Relaxed structures: Fd-3m MgRh2O4(100) on I-42d AgGaS2(101)

2 cells of MgRh2O4(100) on 2 of AgGaS2(101), with [011] along [010]; the film is strained by −2.1% and −4.9% in the plane and +4.0% along its normal. The learned potential PET-MAD placed the film on the substrate, for up to three pairs of terminations. DFT then relaxed up to 6 Å on each side of the interface, with the rest of the substrate held and the rest of the film rigid, and the same atoms of each slab alone.

The interface (Ag20Ga20Mg22O88Rh44S40), relaxed in r2SCAN+rVV10:
234
Lattice="5.7346 0 0 0 11.8003 0 0 0 64" pbc="T T F"
S 4.384 3.413 7.105
S 1.516 9.313 7.105
S 1.589 1.16 7.901
S 4.456 7.06 7.901
Ga 5.394 5.062 8.116
Ga 2.527 10.963 8.116
Ga 2.873 2.864 8.671
Ga 0.005 8.764 8.671
S 1.555 4.713 9.231
S 4.422 10.613 9.231
Ag 0.126 0.816 9.94
Ag 2.994 6.716 9.94
S 4.058 2.475 10.61
S 1.191 8.375 10.61
Ag 5.728 4.291 11.204
Ag 2.861 10.191 11.204
S 1.434 0.329 12.058
S 4.301 6.229 12.058
Ga 2.867 2.046 12.495
Ga 0 7.947 12.495
S 1.651 3.87 13.121
S 4.518 9.77 13.121
Ga 2.867 5.693 13.748
Ga 0 11.593 13.748
S 4.301 1.511 14.184
S 1.434 7.411 14.184
Ag 0 3.44 15.001
Ag 2.867 9.34 15.001
S 4.084 5.263 15.627
S 1.216 11.163 15.627
Ag 2.867 1.186 16.253
Ag 0 7.087 16.253
S 1.434 3.115 17.07
S 4.301 9.015 17.07
Ga 2.867 4.833 17.506
Ga 0 10.733 17.506
S 4.518 0.756 18.133
S 1.651 6.657 18.133
Ga 0 2.58 18.759
Ga 2.867 8.48 18.759
S 4.301 4.298 19.196
S 1.434 10.198 19.196
Ag 2.867 0.326 20.012
Ag 0 6.227 20.012
S 1.216 2.15 20.639
S 4.084 8.05 20.639
Ag 2.867 3.973 21.265
Ag 0 9.873 21.265
S 4.301 0.002 22.082
S 1.434 5.902 22.082
Ga 0 1.72 22.518
Ga 2.867 7.62 22.518
S 4.518 3.543 23.145
S 1.651 9.443 23.145
Ga 0 5.367 23.771
Ga 2.867 11.267 23.771
S 1.434 1.184 24.208
S 4.301 7.085 24.208
Ag 2.867 3.113 25.024
Ag 0 9.014 25.024
S 1.216 4.937 25.651
S 4.084 10.837 25.651
Ag 0.155 0.759 26.391
Ag 3.014 6.638 26.388
S 4.341 2.704 26.975
S 1.473 8.601 27.018
Ga 0.068 4.361 27.52
Ga 2.863 10.365 27.494
S 4.615 6.177 28.334
S 1.673 0.293 28.381
Ga 0.04 8.133 28.718
Ga 3.029 2.121 28.795
S 1.566 3.896 29.199
S 4.211 9.719 29.204
Ag 2.487 6.016 30.022
S 4.822 1.869 30.137
Ag 1.92 10.594 30.604
Ag 5.312 5.025 30.742
S 1.1 8.017 30.716
Ag 4.927 11.347 31.091
O 3.832 6.505 31.855
O 2.905 0.621 32.037
Rh 5.043 7.978 32.167
Rh 4.247 2.058 32.269
O 5.223 3.667 32.526
O 5.578 9.758 32.553
Mg 2.781 6.301 33.529
Mg 2.568 11.332 33.514
O 4.063 8.224 34.202
O 1.04 2.426 34.447
O 4.09 2.459 34.384
Rh 5.506 3.903 34.393
Rh 5.594 6.921 34.425
O 1.243 8.365 34.422
Rh 5.428 1.002 34.47
Rh 5.509 9.765 34.472
O 1.253 5.424 34.562
O 4.186 5.449 34.638
O 4.086 11.215 34.677
O 1.064 11.276 34.677
Mg 2.577 2.498 35.607
Mg 2.718 8.42 35.653
O 5.525 0.919 36.521
O 5.6 3.995 36.48
O 5.594 6.818 36.501
O 5.512 9.852 36.555
Rh 1.291 5.413 36.654
Rh 4.157 5.415 36.678
Rh 1.21 11.304 36.706
Rh 4.095 11.301 36.704
O 2.654 0.94 36.862
O 2.72 3.991 36.872
O 2.728 6.855 36.866
O 2.662 9.902 36.888
Mg 5.556 2.482 37.758
Mg 5.569 8.327 37.783
O 1.306 5.415 38.749
O 4.084 5.415 38.749
O 1.306 11.315 38.749
O 4.084 11.315 38.749
Rh 2.695 0.989 38.914
Rh 2.694 3.94 38.907
Rh 2.695 6.889 38.914
Rh 2.694 9.841 38.907
O 1.305 2.465 39.072
O 4.084 2.465 39.072
O 1.305 8.365 39.072
O 4.084 8.365 39.072
Mg 5.562 5.415 40.034
Mg 5.562 11.315 40.034
O 2.694 1.043 40.97
O 2.694 3.89 40.964
O 2.694 6.943 40.97
O 2.694 9.79 40.964
Rh 1.26 2.466 41.127
Rh 4.128 2.466 41.127
Rh 1.26 8.366 41.127
Rh 4.128 8.366 41.127
O 5.561 1.041 41.285
O 5.562 3.891 41.29
O 5.561 6.941 41.285
O 5.562 9.791 41.29
Mg 2.694 5.414 42.22
Mg 2.694 11.315 42.22
O 1.216 2.465 43.183
O 4.173 2.465 43.182
O 1.216 8.365 43.183
O 4.173 8.365 43.182
Rh 5.562 0.99 43.34
Rh 5.562 3.939 43.347
Rh 5.562 6.89 43.34
Rh 5.562 9.839 43.347
O 1.216 5.415 43.505
O 4.172 5.415 43.505
O 1.216 11.315 43.505
O 4.172 11.315 43.505
Mg 2.695 2.464 44.467
Mg 2.695 8.365 44.467
O 5.561 0.94 45.397
O 5.561 3.993 45.403
O 5.561 6.84 45.397
O 5.561 9.893 45.403
Rh 1.26 5.416 45.56
Rh 4.127 5.416 45.56
Rh 1.26 11.316 45.56
Rh 4.127 11.316 45.56
O 2.694 0.941 45.723
O 2.694 3.991 45.718
O 2.694 6.841 45.723
O 2.694 9.892 45.718
Mg 5.562 2.464 46.653
Mg 5.562 8.364 46.653
O 1.306 5.415 47.615
O 4.084 5.415 47.616
O 1.306 11.315 47.615
O 4.084 11.315 47.616
Rh 2.695 0.989 47.78
Rh 2.694 3.94 47.774
Rh 2.695 6.889 47.78
Rh 2.694 9.841 47.774
O 1.305 2.465 47.938
O 4.084 2.465 47.938
O 1.305 8.365 47.938
O 4.084 8.365 47.938
Mg 5.562 5.415 48.9
Mg 5.562 11.315 48.9
O 2.694 1.043 49.836
O 2.694 3.89 49.83
O 2.694 6.943 49.836
O 2.694 9.79 49.83
Rh 1.26 2.466 49.993
Rh 4.128 2.466 49.993
Rh 1.26 8.366 49.993
Rh 4.128 8.366 49.993
O 5.561 1.041 50.151
O 5.562 3.891 50.156
O 5.561 6.941 50.151
O 5.562 9.791 50.156
Mg 2.706 5.419 51.089
Mg 2.706 11.319 51.089
O 1.226 2.468 52.031
O 4.183 2.47 52.039
O 1.226 8.369 52.031
O 4.183 8.37 52.039
Rh 5.567 0.997 52.2
Rh 5.569 3.943 52.228
Rh 5.567 6.897 52.2
Rh 5.569 9.843 52.228
O 4.192 5.409 52.348
O 4.192 11.309 52.348
O 1.196 5.412 52.351
O 1.196 11.312 52.351
Mg 2.694 2.607 53.308
Mg 2.694 8.507 53.308
O 5.604 1.017 54.23
O 5.604 6.917 54.23
O 5.611 4.061 54.332
O 5.611 9.961 54.332
Rh 1.336 5.492 54.427
Rh 1.336 11.393 54.427
O 2.716 1.013 54.493
O 2.741 4.099 54.508
Rh 4.155 5.482 54.458
O 2.716 6.913 54.493
O 2.741 9.999 54.508
Rh 4.155 11.382 54.458
Mg 5.577 2.487 55.513
Mg 5.577 8.387 55.513
O 3.972 5.859 56.345
O 3.972 11.759 56.345
Rh 2.431 0.991 56.472
Rh 2.431 6.891 56.472
O 1.027 2.052 56.938
O 1.027 7.952 56.938
